Relaxed surfaces of FeRh5Ga4 (R-3m)

Miller indices refer to the conventional cell with roughly a = 4.2 Å, c = 26.0 Å. A slab's termination, or an adsorbate's site, needn't be the most stable one. Unless it was free, the lattice is the bulk crystal's, which may come from another functional.

A (11-20) slab (10 Fe, 40 Ga and 50 Rh atoms), relaxed in r2SCAN:
100
Lattice="7.3381 0 0 -2.446 17.3245 0 0 0 22.8133" pbc="T T F"
Ga 4.949 1.691 7.027
Ga 2.462 3.467 7.019
Ga -0.016 5.195 7.019
Ga 4.835 6.971 7.027
Ga 0.057 10.354 7.027
Ga 4.908 12.129 7.019
Ga 2.43 13.858 7.019
Ga -0.057 15.633 7.027
Fe 0 0 7.161
Fe 2.446 8.662 7.161
Rh 2.476 0.896 7.263
Rh 0.023 2.629 7.3
Rh 4.892 4.331 7.278
Rh 2.423 6.033 7.3
Rh -0.03 7.766 7.263
Rh 4.922 9.558 7.263
Rh 2.469 11.291 7.3
Rh 0 12.993 7.278
Rh 4.869 14.695 7.3
Rh 2.416 16.429 7.263
Fe 3.669 0 9.254
Rh 6.118 0.868 9.296
Ga 1.24 1.701 9.283
Rh 3.68 2.598 9.335
Ga 6.114 3.472 9.283
Ga 3.67 5.19 9.283
Rh 6.104 6.064 9.335
Ga 1.206 6.962 9.283
Rh 3.666 7.794 9.296
Fe -1.223 8.662 9.254
Rh 1.226 9.531 9.296
Ga 3.686 10.363 9.283
Rh -1.212 11.261 9.335
Ga 1.222 12.134 9.283
Ga -1.222 13.853 9.283
Rh 1.212 14.726 9.335
Ga 3.652 15.624 9.283
Rh -1.226 16.456 9.296
Rh 1.223 4.331 9.362
Rh 3.669 12.993 9.362
Fe 0 0 11.407
Rh 2.437 0.868 11.407
Ga 4.888 1.684 11.407
Rh -0.02 2.595 11.407
Ga 2.452 3.453 11.407
Rh 4.892 4.331 11.407
Ga -0.006 5.209 11.407
Rh 2.467 6.067 11.407
Ga 4.896 6.979 11.407
Rh 0.009 7.794 11.407
Fe 2.446 8.662 11.407
Rh 4.883 9.53 11.407
Ga -0.004 10.346 11.407
Rh 2.426 11.258 11.407
Ga 4.898 12.116 11.407
Rh 0 12.993 11.407
Ga 2.44 13.871 11.407
Rh 4.913 14.729 11.407
Ga 0.004 15.641 11.407
Rh 2.455 16.456 11.407
Rh 6.118 0.868 13.517
Ga 1.24 1.701 13.53
Rh 3.68 2.598 13.478
Ga 6.114 3.472 13.531
Rh 1.223 4.331 13.451
Ga 3.67 5.19 13.531
Rh 6.104 6.064 13.478
Ga 1.206 6.962 13.53
Rh 3.666 7.794 13.517
Rh 1.226 9.531 13.517
Ga 3.686 10.363 13.53
Rh -1.212 11.261 13.478
Ga 1.222 12.134 13.531
Rh 3.669 12.993 13.451
Ga -1.222 13.853 13.531
Rh 1.212 14.726 13.478
Ga 3.652 15.624 13.53
Rh -1.226 16.456 13.517
Fe 3.669 0 13.559
Fe -1.223 8.662 13.559
Rh 2.476 0.896 15.55
Rh 0.023 2.629 15.513
Rh 4.892 4.331 15.535
Rh 2.423 6.033 15.513
Rh -0.03 7.766 15.55
Rh 4.922 9.558 15.55
Rh 2.469 11.291 15.513
Rh 0 12.993 15.535
Rh 4.869 14.695 15.513
Rh 2.416 16.429 15.55
Fe 0 0 15.652
Fe 2.446 8.662 15.652
Ga 4.949 1.691 15.787
Ga 2.462 3.467 15.794
Ga -0.016 5.195 15.794
Ga 4.835 6.971 15.787
Ga 0.057 10.354 15.787
Ga 4.908 12.129 15.794
Ga 2.43 13.858 15.794
Ga -0.057 15.633 15.787

A (1 0 -1 10) slab (10 Fe, 40 Ga and 50 Rh atoms), relaxed in r2SCAN:
100
Lattice="4.2366 0 0 0 29.974 0 0 0 22.9016" pbc="T T F"
Ga 0 9.006 7.023
Ga 0 23.993 7.023
Ga 0 3.017 7.057
Ga 0 6.007 7.057
Ga 0 14.934 7.115
Ga 0 18.004 7.057
Ga 0 20.994 7.057
Ga 0 29.921 7.115
Fe 0 11.944 7.198
Fe 0 26.931 7.198
Rh 2.118 1.519 7.295
Rh 2.118 4.491 7.335
Rh 2.118 7.476 7.332
Rh 2.118 13.476 7.306
Rh 2.118 16.506 7.295
Rh 2.118 19.478 7.335
Rh 2.118 22.463 7.332
Rh 2.118 28.463 7.306
Rh 2.118 10.434 7.354
Rh 2.118 25.421 7.354
Fe 2.118 0.001 9.283
Rh 0 1.489 9.334
Ga 2.118 5.984 9.33
Ga 2.118 8.956 9.339
Ga 2.118 11.989 9.297
Rh 0 13.471 9.33
Fe 2.118 14.988 9.283
Rh 0 16.476 9.334
Ga 2.118 20.971 9.33
Ga 2.118 23.943 9.339
Ga 2.118 26.976 9.297
Rh 0 28.458 9.33
Ga 2.118 2.967 9.352
Rh 0 4.495 9.376
Rh 0 7.48 9.408
Rh 0 10.477 9.38
Ga 2.118 17.954 9.352
Rh 0 19.482 9.376
Rh 0 22.467 9.408
Rh 0 25.464 9.38
Ga 0 0.008 11.395
Rh 2.118 4.48 11.448
Ga 0 11.979 11.433
Rh 2.118 13.469 11.432
Ga 0 14.995 11.395
Rh 2.118 19.467 11.448
Ga 0 26.966 11.433
Rh 2.118 28.456 11.432
Rh 2.118 1.476 11.454
Fe 0 2.978 11.451
Ga 0 5.947 11.506
Rh 2.118 7.474 11.47
Ga 0 8.964 11.469
Rh 2.118 10.471 11.451
Rh 2.118 16.463 11.454
Fe 0 17.965 11.451
Ga 0 20.934 11.506
Rh 2.118 22.461 11.47
Ga 0 23.951 11.469
Rh 2.118 25.458 11.451
Rh 0 1.46 13.526
Ga 2.118 2.989 13.55
Rh 0 10.465 13.522
Rh 0 13.463 13.494
Rh 0 16.447 13.526
Ga 2.118 17.976 13.55
Rh 0 25.452 13.522
Rh 0 28.45 13.494
Rh 0 4.467 13.568
Fe 2.118 5.954 13.619
Rh 0 7.471 13.571
Ga 2.118 8.953 13.605
Ga 2.118 11.987 13.562
Ga 2.118 14.958 13.572
Rh 0 19.454 13.568
Fe 2.118 20.941 13.619
Rh 0 22.458 13.571
Ga 2.118 23.94 13.605
Ga 2.118 26.974 13.562
Ga 2.118 29.945 13.572
Rh 2.118 10.508 15.548
Rh 2.118 25.495 15.548
Rh 2.118 1.464 15.567
Rh 2.118 4.437 15.606
Rh 2.118 7.466 15.596
Rh 2.118 13.467 15.57
Rh 2.118 16.451 15.567
Rh 2.118 19.424 15.606
Rh 2.118 22.453 15.596
Rh 2.118 28.454 15.57
Fe 0 8.999 15.703
Fe 0 23.986 15.703
Ga 0 2.938 15.845
Ga 0 6.008 15.787
Ga 0 14.935 15.845
Ga 0 17.925 15.845
Ga 0 20.995 15.787
Ga 0 29.922 15.845
Ga 0 11.937 15.879
Ga 0 26.924 15.879

A (22-43) slab (10 Fe, 40 Ga and 50 Rh atoms, net moment 0.5 μB), relaxed in r2SCAN with the first 38 atoms held:
100
Lattice="7.3381 0 0 1.223 17.4535 0 0 0 24.7474" pbc="T T F"
Ga 2.446 13.763 10.43
Rh 4.892 14.593 10.531
Ga 7.338 15.525 10.645
Rh 2.446 16.324 10.743
Fe 4.892 17.196 10.85
Rh 6.115 0.615 10.956
Ga 1.223 1.414 11.054
Rh 3.669 2.346 11.168
Ga 6.115 3.176 11.269
Rh 1.223 4.042 11.375
Ga 3.669 4.908 11.481
Rh 6.115 5.738 11.583
Ga 1.223 6.67 11.697
Rh 3.669 7.469 11.794
Fe 6.115 8.341 11.901
Rh 1.223 9.213 12.008
Ga 3.669 10.013 12.105
Rh 6.115 10.944 12.219
Ga 1.223 11.774 12.321
Rh 3.669 12.64 12.427
Ga 6.115 13.506 12.533
Rh 1.223 14.336 12.634
Ga 3.669 15.268 12.748
Rh 6.115 16.067 12.846
Fe 1.223 16.939 12.952
Rh 2.446 0.358 13.059
Ga 4.892 1.157 13.157
Rh 7.338 2.089 13.271
Ga 2.446 2.919 13.372
Rh 4.892 3.785 13.478
Ga 7.338 4.651 13.584
Rh 2.446 5.481 13.685
Ga 4.892 6.412 13.799
Rh 7.338 7.212 13.897
Fe 2.446 8.084 14.004
Rh 4.892 8.956 14.11
Ga 7.338 9.756 14.208
Rh 2.446 10.687 14.322
Rh 1.356 4.876 7.34
Ga 3.756 5.518 7.336
Ga 1.188 7.36 7.397
Rh 6.119 6.401 7.557
Rh 3.639 8.063 7.703
Fe 6.129 8.922 7.712
Ga 3.728 10.613 7.748
Rh 1.251 9.819 7.913
Ga 1.228 12.359 7.947
Rh 6.132 11.487 8.148
Ga 6.095 14.044 8.151
Rh 3.658 13.15 8.321
Ga 3.61 15.762 8.372
Rh 1.193 14.83 8.552
Rh 6.079 16.538 8.739
Fe 8.549 17.422 8.716
Ga 4.923 1.643 8.788
Rh 2.463 0.801 8.953
Ga 2.431 3.324 8.965
Rh 7.32 2.521 9.146
Rh 4.813 4.225 9.278
Ga 7.265 5.067 9.323
Rh 2.424 6.029 9.57
Ga 4.858 6.911 9.614
Rh 7.333 7.74 9.729
Fe 2.431 8.617 9.781
Rh 4.891 9.469 9.92
Ga 7.345 10.3 10.011
Rh 2.457 11.186 10.171
Ga 4.885 12.047 10.218
Rh 7.341 12.898 10.385
Ga 4.888 11.53 14.431
Rh 7.332 12.38 14.467
Ga 2.454 13.232 14.633
Rh 4.879 14.102 14.682
Ga 7.333 14.985 14.838
Rh 2.442 15.812 14.932
Rh 6.106 0.101 15.111
Fe 4.908 16.674 15.066
Ga 1.248 0.905 15.224
Rh 3.739 1.889 15.379
Rh 1.284 3.594 15.594
Ga 6.127 2.798 15.68
Rh 6.137 5.306 15.677
Ga 3.702 4.473 15.82
Rh 3.656 6.999 15.901
Ga 1.203 6.175 16.074
Fe 6.128 7.856 16.138
Rh 1.264 8.732 16.115
Rh 6.139 10.439 16.298
Ga 3.726 9.502 16.479
Rh 3.678 12.125 16.535
Ga 1.242 11.223 16.702
Rh 1.203 13.774 16.699
Ga 6.108 12.904 16.912
Rh 6.081 15.428 16.932
Ga 3.601 14.66 17.108
Fe 1.207 16.315 17.141
Rh 3.726 17.213 17.145
Rh 7.282 1.352 17.285
Ga 4.914 0.447 17.396
Ga 2.253 2.226 17.457

A (22-43) slab (10 Fe, 40 Ga and 50 Rh atoms, net moment 0.3 μB), relaxed in r2SCAN with the first 38 atoms held:
100
Lattice="7.3381 0 0 1.223 17.4535 0 0 0 24.7394" pbc="T T F"
Ga 1.223 11.774 10.425
Rh 3.669 12.64 10.531
Ga 6.115 13.506 10.637
Rh 1.223 14.336 10.739
Ga 3.669 15.268 10.853
Rh 6.115 16.067 10.95
Fe 1.223 16.939 11.057
Rh 2.446 0.358 11.164
Ga 4.892 1.157 11.261
Rh 7.338 2.089 11.375
Ga 2.446 2.919 11.477
Rh 4.892 3.785 11.583
Ga 7.338 4.651 11.689
Rh 2.446 5.481 11.79
Ga 4.892 6.412 11.904
Rh 7.338 7.212 12.002
Fe 2.446 8.084 12.108
Rh 4.892 8.956 12.215
Ga 7.338 9.756 12.313
Rh 2.446 10.687 12.427
Ga 4.892 11.517 12.528
Rh 7.338 12.383 12.634
Ga 2.446 13.249 12.74
Rh 4.892 14.079 12.841
Ga 7.338 15.011 12.955
Rh 2.446 15.81 13.053
Fe 4.892 16.682 13.16
Rh 6.115 0.101 13.266
Ga 1.223 0.9 13.364
Rh 3.669 1.832 13.478
Ga 6.115 2.662 13.579
Rh 1.223 3.528 13.685
Ga 3.669 4.394 13.791
Rh 6.115 5.224 13.893
Ga 1.223 6.155 14.007
Rh 3.669 6.955 14.104
Fe 6.115 7.827 14.211
Rh 1.223 8.699 14.318
Rh 7.517 2.846 7.337
Ga 2.557 3.535 7.319
Ga 7.325 5.3 7.419
Rh 4.886 4.48 7.55
Ga 4.837 7.022 7.559
Rh 2.413 6.076 7.734
Rh 7.306 7.771 7.903
Fe 2.446 8.649 7.897
Ga 7.388 10.332 7.955
Rh 4.919 9.513 8.11
Ga 4.899 12.07 8.148
Rh 2.458 11.197 8.339
Ga 2.423 13.753 8.346
Rh 7.325 12.873 8.53
Ga 7.276 15.493 8.575
Rh 4.87 14.563 8.753
Rh 2.406 16.235 8.94
Fe 4.887 17.14 8.919
Ga 1.241 1.304 8.987
Rh 6.107 0.541 9.124
Rh 3.611 2.27 9.296
Ga 6.048 3.096 9.286
Rh 1.207 4.044 9.57
Ga 3.649 4.898 9.614
Rh 6.103 5.766 9.764
Ga 1.188 6.662 9.812
Rh 3.654 7.487 9.915
Fe 6.101 8.354 9.982
Rh 1.222 9.211 10.13
Ga 3.681 10.04 10.209
Rh 6.122 10.924 10.373
Ga 3.687 9.509 14.417
Rh 6.127 10.405 14.474
Ga 1.229 11.268 14.632
Rh 3.67 12.123 14.672
Ga 6.13 12.979 14.833
Rh 1.212 13.84 14.886
Ga 3.673 14.747 15.031
Rh 6.107 15.59 15.109
Fe 1.236 16.42 15.256
Rh 3.743 17.364 15.391
Rh 7.431 1.606 15.581
Ga 4.948 0.783 15.656
Rh 4.928 3.342 15.7
Ga 2.501 2.482 15.833
Rh 2.444 5.014 15.88
Ga 7.354 4.145 16.063
Rh 7.317 6.71 16.107
Ga 4.849 5.903 16.27
Fe 2.452 7.572 16.337
Rh 4.93 8.467 16.318
Rh 2.47 10.168 16.502
Ga 7.395 9.218 16.673
Rh 7.336 11.833 16.72
Ga 4.906 10.961 16.899
Rh 4.878 13.516 16.89
Ga 2.43 12.632 17.116
Rh 2.434 15.152 17.118
Ga 7.284 14.335 17.302
Fe 4.865 16.041 17.294
Rh 7.319 16.811 17.307
Ga 1.082 0.166 17.462

A (10-17) slab (8 Fe, 32 Ga and 40 Rh atoms), relaxed in r2SCAN:
80
Lattice="4.2366 0 0 0 24.3579 0 0 0 24.7784" pbc="T T F"
Fe 2.118 7.16 7.317
Rh 0 8.575 7.639
Ga 2.118 10.044 7.64
Rh 2.118 20.829 7.599
Ga 0 22.129 7.667
Ga 0 0.841 8.07
Rh 0 11.493 8.12
Ga 2.118 12.98 8.098
Rh 2.118 23.73 8.054
Ga 0 3.772 8.479
Rh 2.118 2.291 8.559
Rh 0 14.367 8.648
Ga 2.118 15.856 8.617
Rh 2.118 5.207 9.014
Ga 2.118 18.784 9.029
Ga 0 6.593 9.109
Rh 0 17.281 9.104
Rh 0 20.222 9.528
Rh 2.118 8.136 9.584
Fe 2.118 21.773 9.738
Fe 0 9.641 9.835
Rh 0 23.281 10.014
Rh 2.118 11.084 10.119
Ga 2.118 0.389 10.293
Ga 0 12.539 10.39
Rh 0 1.883 10.554
Rh 2.118 14.031 10.673
Ga 2.118 3.358 10.793
Ga 0 15.507 10.87
Rh 0 4.821 11.11
Rh 2.118 16.975 11.143
Ga 2.118 6.272 11.329
Ga 0 18.443 11.319
Rh 0 7.747 11.624
Rh 2.118 19.913 11.596
Ga 0 21.412 11.754
Ga 2.118 9.255 11.883
Rh 2.118 22.882 12.079
Rh 0 10.696 12.191
Fe 0 0.004 12.334
Fe 2.118 12.175 12.444
Rh 2.118 1.483 12.587
Rh 0 13.655 12.699
Ga 0 2.924 12.896
Ga 2.118 15.125 13.024
Rh 2.118 4.432 13.154
Rh 0 16.623 13.182
Ga 0 5.906 13.449
Ga 2.118 18.094 13.459
Rh 0 19.562 13.635
Rh 2.118 7.358 13.668
Ga 2.118 21.03 13.909
Ga 0 8.821 13.985
Rh 0 22.506 14.105
Rh 2.118 10.296 14.224
Ga 2.118 23.997 14.388
Ga 0 11.79 14.485
Rh 0 1.095 14.659
Rh 2.118 13.256 14.764
Fe 2.118 2.537 14.943
Fe 0 14.764 15.04
Rh 0 4.043 15.194
Rh 2.118 16.315 15.251
Ga 2.118 5.586 15.669
Ga 0 17.753 15.749
Rh 2.118 19.256 15.674
Rh 0 6.972 15.764
Rh 2.118 22.17 16.13
Rh 0 9.889 16.219
Ga 0 20.681 16.161
Ga 2.118 8.407 16.299
Rh 2.118 0.686 16.659
Ga 2.118 11.338 16.708
Rh 0 12.806 16.725
Ga 0 23.557 16.68
Ga 0 2.135 17.138
Rh 2.118 3.604 17.139
Ga 2.118 14.408 17.112
Rh 0 15.708 17.179
Fe 0 5.019 17.461

A (11-23) slab (10 Fe, 40 Ga and 50 Rh atoms, net moment 1 μB), relaxed in r2SCAN:
100
Lattice="7.3381 0 0 -2.446 17.835 0 0 0 24.6284" pbc="T T F"
Rh 3.768 13.382 7.38
Ga -1.168 14.011 7.446
Ga 0.172 5.191 7.487
Ga 3.604 15.826 7.703
Rh 2.479 6.018 7.774
Ga 4.853 6.898 7.761
Rh 1.198 14.855 7.768
Rh -0.081 7.584 8.109
Rh -1.288 16.484 8.103
Fe 2.434 8.46 8.211
Fe 1.202 17.32 8.199
Ga 1.23 1.158 8.421
Ga 0.031 10.089 8.434
Rh 6.102 0.348 8.515
Rh 4.892 9.272 8.535
Rh 3.629 1.958 8.934
Ga 6.06 2.819 8.868
Rh 2.423 10.912 8.92
Ga 4.879 11.73 8.852
Rh 1.15 3.633 9.185
Ga 3.65 4.437 9.219
Rh -0.071 12.549 9.245
Ga 2.378 13.391 9.405
Rh 6.039 5.303 9.609
Rh 4.861 14.285 9.739
Ga 1.188 6.263 9.883
Ga -0.042 15.156 9.885
Rh 3.666 7.033 10.085
Rh 2.432 15.956 10.085
Fe 4.868 16.824 10.245
Fe 6.092 7.902 10.254
Rh 1.209 8.755 10.477
Rh -0.027 17.65 10.464
Ga 4.879 0.631 10.663
Ga 3.656 9.556 10.682
Rh -0.007 1.526 10.888
Rh -1.234 10.435 10.913
Ga 2.422 2.359 11.063
Ga 1.214 11.264 11.086
Rh 4.885 3.212 11.295
Rh 3.674 12.114 11.33
Ga -0.008 4.042 11.438
Ga -1.223 12.937 11.488
Rh 2.447 4.873 11.671
Rh 1.234 13.784 11.717
Ga 4.896 5.747 11.899
Ga 3.666 14.677 11.937
Rh -0.002 6.56 12.107
Rh -1.221 15.463 12.121
Fe 2.446 7.408 12.314
Fe 1.223 16.325 12.314
Rh 4.894 8.256 12.522
Rh 3.667 17.188 12.508
Ga 1.226 0.139 12.691
Ga -0.004 9.069 12.73
Rh 3.658 1.032 12.911
Rh 2.445 9.943 12.957
Ga 6.115 1.879 13.141
Ga 4.9 10.774 13.19
Rh 1.218 2.702 13.298
Rh 0.007 11.604 13.334
Ga 3.678 3.552 13.543
Ga 2.47 12.456 13.566
Rh 6.126 4.381 13.715
Rh 4.899 13.29 13.74
Ga 1.236 5.259 13.947
Ga 0.013 14.185 13.966
Rh 3.683 6.06 14.151
Rh 2.473 15.001 14.164
Fe 6.138 6.914 14.374
Fe 4.916 15.827 14.383
Rh 1.226 7.783 14.543
Rh 0.014 16.695 14.544
Ga 3.704 8.553 14.746
Ga 2.488 17.494 14.744
Rh 0.031 0.53 14.89
Rh -1.147 9.513 15.019
Ga 2.514 1.425 15.223
Rh 4.963 2.267 15.384
Ga 1.242 10.379 15.409
Rh 3.742 11.183 15.444
Rh 2.469 3.904 15.708
Rh 1.263 12.858 15.695
Ga 0.013 3.086 15.776
Ga -1.168 11.996 15.76
Rh 0 5.544 16.093
Rh -1.21 14.468 16.113
Ga 4.861 4.727 16.194
Ga 3.662 13.657 16.208
Fe 2.459 6.356 16.418
Fe 1.244 15.331 16.429
Rh 4.973 7.232 16.52
Rh 3.734 16.167 16.526
Ga 0.039 7.917 16.868
Rh 2.413 8.798 16.854
Ga -1.158 16.825 16.925
Rh 1.248 17.796 16.86
Ga 4.72 9.625 17.142
Ga 6.06 0.805 17.183
Rh 1.124 1.434 17.248

A (01-15) slab (8 Fe, 32 Ga and 40 Rh atoms), relaxed in r2SCAN:
80
Lattice="4.2366 0 0 0 21.2065 0 0 0 26.3366" pbc="T T F"
Ga 2.118 6.316 7.333
Fe 0 8.57 7.312
Ga 2.118 2.131 7.414
Ga 0 12.7 7.405
Ga 0 16.94 7.396
Rh 2.118 8.485 8.634
Rh 0 2.155 8.721
Rh 2.118 4.277 8.706
Rh 0 6.44 8.656
Rh 0 10.572 8.707
Rh 2.118 12.728 8.745
Rh 0 14.83 8.717
Rh 2.118 16.966 8.671
Rh 2.118 0.018 8.792
Rh 0 19.079 8.756
Ga 0 0.026 10.064
Ga 0 4.293 10.065
Ga 2.118 10.616 10.056
Ga 2.118 14.902 10.062
Fe 0 16.993 10.147
Ga 2.118 19.03 10.061
Ga 2.118 2.12 10.196
Fe 2.118 6.378 10.16
Ga 0 8.463 10.169
Ga 0 12.733 10.21
Rh 2.118 0.002 11.7
Rh 0 2.118 11.684
Rh 2.118 4.238 11.666
Rh 0 6.369 11.663
Rh 2.118 8.527 11.664
Rh 0 10.616 11.706
Rh 2.118 12.722 11.695
Rh 0 14.846 11.677
Rh 2.118 16.983 11.684
Rh 0 19.122 11.689
Ga 2.118 6.332 13.127
Ga 0 16.952 13.132
Ga 0 0.02 13.174
Ga 2.118 2.162 13.205
Fe 0 4.247 13.171
Ga 0 8.483 13.174
Ga 2.118 10.63 13.162
Ga 0 12.782 13.21
Fe 2.118 14.867 13.165
Ga 2.118 19.093 13.163
Rh 0 6.392 14.641
Rh 2.118 8.498 14.63
Rh 0 19.112 14.637
Rh 2.118 21.198 14.648
Rh 0 2.131 14.653
Rh 2.118 4.268 14.659
Rh 0 10.587 14.672
Rh 2.118 12.744 14.673
Rh 0 14.876 14.67
Rh 2.118 16.996 14.652
Ga 2.118 6.38 16.126
Ga 0 16.994 16.141
Fe 2.118 2.12 16.189
Ga 2.118 10.651 16.167
Fe 0 12.735 16.176
Ga 0 0.084 16.275
Ga 0 4.212 16.274
Ga 0 8.497 16.28
Ga 2.118 14.821 16.272
Ga 2.118 19.088 16.273
Rh 0 19.096 17.545
Rh 2.118 0.035 17.581
Rh 2.118 4.284 17.62
Rh 0 6.386 17.592
Rh 2.118 8.542 17.629
Rh 0 14.836 17.631
Rh 2.118 16.959 17.616
Rh 0 2.148 17.665
Rh 0 10.629 17.702
Rh 2.118 12.674 17.68
Ga 2.118 2.174 18.941
Ga 2.118 6.413 18.932
Ga 0 16.982 18.923
Fe 2.118 10.544 19.024
Ga 0 12.797 19.004

A (11-23) slab (10 Fe, 40 Ga and 50 Rh atoms), relaxed in r2SCAN:
100
Lattice="7.3381 0 0 -2.446 17.835 0 0 0 25.4285" pbc="T T F"
Ga 3.763 15.906 7.304
Rh -1.243 16.676 7.568
Fe 1.212 17.425 7.669
Ga 1.251 1.287 7.855
Rh 6.097 0.463 7.956
Ga 6.112 2.955 8.219
Rh 3.662 2.04 8.36
Rh 2.548 11.077 8.405
Ga 4.92 11.796 8.421
Ga 3.642 4.558 8.604
Rh 1.207 3.689 8.71
Rh -0.083 12.65 8.79
Ga 2.355 13.486 8.765
Ga 1.151 6.27 9.029
Rh 4.751 14.305 9.023
Rh 6.085 5.315 9.116
Ga -0.085 15.118 9.079
Rh 2.35 15.952 9.428
Rh 3.626 6.933 9.461
Fe 6.109 7.859 9.557
Fe 4.857 16.835 9.665
Rh 1.209 8.692 9.833
Ga 3.7 9.422 9.819
Rh -0.015 17.638 9.9
Ga 4.874 0.633 10.088
Rh -1.297 10.368 10.235
Rh -0.005 1.503 10.326
Ga 1.141 11.197 10.393
Ga 2.422 2.354 10.47
Rh 4.886 3.177 10.729
Rh 3.641 12.128 10.736
Ga -0.006 4.031 10.855
Ga -1.277 12.965 10.899
Rh 2.427 4.864 11.104
Rh 1.206 13.802 11.13
Ga 4.877 5.747 11.261
Ga 3.645 14.669 11.294
Rh 0 6.564 11.45
Rh -1.237 15.462 11.51
Fe 2.439 7.418 11.613
Fe 1.194 16.3 11.721
Rh 4.889 8.255 11.845
Rh 3.638 17.15 11.931
Ga 0.022 9.051 12.034
Ga 1.202 0.113 12.114
Rh 3.641 1.005 12.326
Rh 2.462 9.948 12.277
Ga 6.115 1.844 12.52
Ga 4.907 10.76 12.471
Rh 1.223 2.697 12.714
Rh 0 11.615 12.714
Ga 3.67 3.551 12.908
Ga 2.431 12.47 12.957
Rh 6.144 4.39 13.103
Rh 4.876 13.283 13.151
Ga 1.244 5.282 13.315
Ga -0.022 14.179 13.394
Rh 3.7 6.08 13.497
Rh 2.449 14.975 13.583
Fe 6.144 6.93 13.707
Fe 4.899 15.812 13.816
Rh 1.237 7.768 13.919
Rh 0 16.666 13.978
Ga 3.693 8.561 14.135
Ga 2.461 17.483 14.168
Rh 0.019 0.531 14.325
Rh -1.206 9.428 14.299
Ga 1.277 10.266 14.53
Ga 2.452 1.364 14.573
Rh 4.898 2.218 14.7
Rh 3.697 11.102 14.692
Ga 0.024 3.041 14.959
Ga -1.141 12.033 15.035
Rh 2.451 3.892 15.103
Rh 1.297 12.862 15.194
Ga 4.911 4.762 15.34
Rh 0.016 5.592 15.528
Ga 3.638 13.808 15.61
Rh -1.21 14.538 15.595
Fe 2.481 6.395 15.763
Fe 1.229 15.371 15.872
Rh 4.988 7.278 16.001
Rh 3.712 16.297 15.967
Rh 3.699 0.08 16.313
Ga 0.085 8.113 16.349
Rh 2.587 8.925 16.405
Ga -1.151 16.96 16.4
Rh 0.083 10.58 16.638
Rh 1.239 1.706 16.718
Ga 4.983 9.744 16.664
Ga 6.142 0.838 16.824
Ga 2.417 11.434 17.008
Rh 4.79 12.153 17.023
Rh 6.123 3.355 17.068
Ga 3.672 2.441 17.21
Rh 3.687 4.932 17.472
Ga 1.195 4.109 17.573
Fe 6.126 5.806 17.759
Rh 1.243 6.555 17.86
Ga 3.576 7.324 18.124

A (10-17) slab (8 Fe, 32 Ga and 40 Rh atoms), relaxed in r2SCAN with the first 32 atoms held:
80
Lattice="4.2366 0 0 0 24.3579 0 0 0 24.5263" pbc="T T F"
Ga 2.118 5.496 10.336
Ga 0 17.675 10.336
Rh 0 7.024 10.546
Rh 2.118 19.203 10.546
Ga 2.118 8.478 10.828
Ga 0 20.657 10.828
Rh 0 9.958 11.084
Rh 2.118 22.137 11.084
Ga 2.118 11.438 11.341
Ga 0 23.617 11.341
Rh 2.118 0.714 11.623
Rh 0 12.893 11.623
Ga 0 2.241 11.833
Ga 2.118 14.42 11.833
Rh 2.118 3.673 12.137
Rh 0 15.852 12.137
Fe 0 5.158 12.389
Fe 2.118 17.337 12.389
Rh 2.118 6.643 12.641
Rh 0 18.822 12.641
Ga 0 8.075 12.945
Ga 2.118 20.254 12.945
Rh 2.118 9.603 13.155
Rh 0 21.782 13.155
Ga 0 11.057 13.437
Ga 2.118 23.236 13.437
Rh 0 0.358 13.694
Rh 2.118 12.537 13.694
Ga 2.118 1.838 13.951
Ga 0 14.017 13.951
Rh 0 3.293 14.233
Rh 2.118 15.472 14.233
Fe 0 0.084 7.31
Fe 2.118 12.263 7.31
Rh 2.118 1.513 7.615
Ga 0 2.982 7.611
Rh 0 13.692 7.615
Ga 2.118 15.161 7.611
Rh 2.118 4.459 8.072
Ga 0 5.957 8.069
Rh 0 16.638 8.072
Ga 2.118 18.136 8.069
Ga 0 8.881 8.504
Ga 2.118 21.06 8.504
Rh 2.118 7.388 8.579
Rh 0 19.567 8.579
Rh 2.118 10.325 9.021
Rh 0 22.504 9.021
Ga 0 11.719 9.102
Ga 2.118 23.897 9.102
Rh 0 1.088 9.563
Rh 2.118 13.267 9.563
Fe 2.118 2.595 9.797
Fe 0 14.774 9.797
Rh 0 4.054 10.062
Rh 2.118 16.233 10.062
Ga 2.118 4.786 14.439
Ga 0 16.965 14.439
Rh 0 6.241 14.709
Rh 2.118 18.42 14.709
Fe 2.118 7.736 15.001
Fe 0 19.915 15.001
Rh 0 9.263 15.203
Rh 2.118 21.442 15.203
Rh 2.118 0.012 15.685
Ga 2.118 10.698 15.725
Rh 0 12.191 15.685
Ga 0 22.877 15.725
Ga 0 1.432 16.208
Rh 2.118 2.924 16.198
Ga 2.118 13.611 16.208
Rh 0 15.103 16.198
Ga 0 4.351 16.712
Rh 2.118 5.801 16.686
Ga 2.118 16.53 16.712
Rh 0 17.98 16.686
Ga 0 7.371 17.082
Ga 2.118 19.55 17.082
Rh 2.118 8.671 17.156
Rh 0 20.85 17.156

A (0001) slab (4 Fe, 16 Ga and 20 Rh atoms), relaxed in r2SCAN:
40
Lattice="4.2366 0 0 0 7.3381 0 0 0 31.6645" pbc="T T F"
Rh 0 0.008 7.499
Ga 2.118 6.092 7.888
Ga 0 2.439 7.981
Rh 0 4.826 8.926
Rh 2.118 1.274 8.994
Ga 2.118 3.687 9.71
Ga 0 7.326 9.877
Rh 0 2.461 10.654
Rh 2.118 6.104 10.678
Fe 2.118 1.233 11.491
Fe 0 4.887 11.468
Rh 0 0.007 12.417
Rh 2.118 3.664 12.391
Ga 0 2.451 13.185
Ga 2.118 6.113 13.191
Rh 2.118 1.222 14.144
Rh 0 4.894 14.125
Ga 2.118 3.669 14.946
Ga 0 0.001 14.966
Rh 0 2.446 15.832
Rh 2.118 6.115 15.832
Ga 2.118 1.223 16.718
Ga 0 4.891 16.698
Rh 2.118 3.67 17.52
Rh 0 7.336 17.539
Ga 0 2.441 18.479
Ga 2.118 6.117 18.473
Rh 0 4.885 19.247
Rh 2.118 1.228 19.273
Fe 0 0.005 20.196
Fe 2.118 3.659 20.173
Rh 0 2.431 21.01
Rh 2.118 6.126 20.986
Ga 0 4.904 21.787
Ga 2.118 1.205 21.954
Rh 0 0.066 22.738
Rh 2.118 3.618 22.67
Ga 0 2.453 23.683
Ga 2.118 6.138 23.776
Rh 0 4.884 24.165
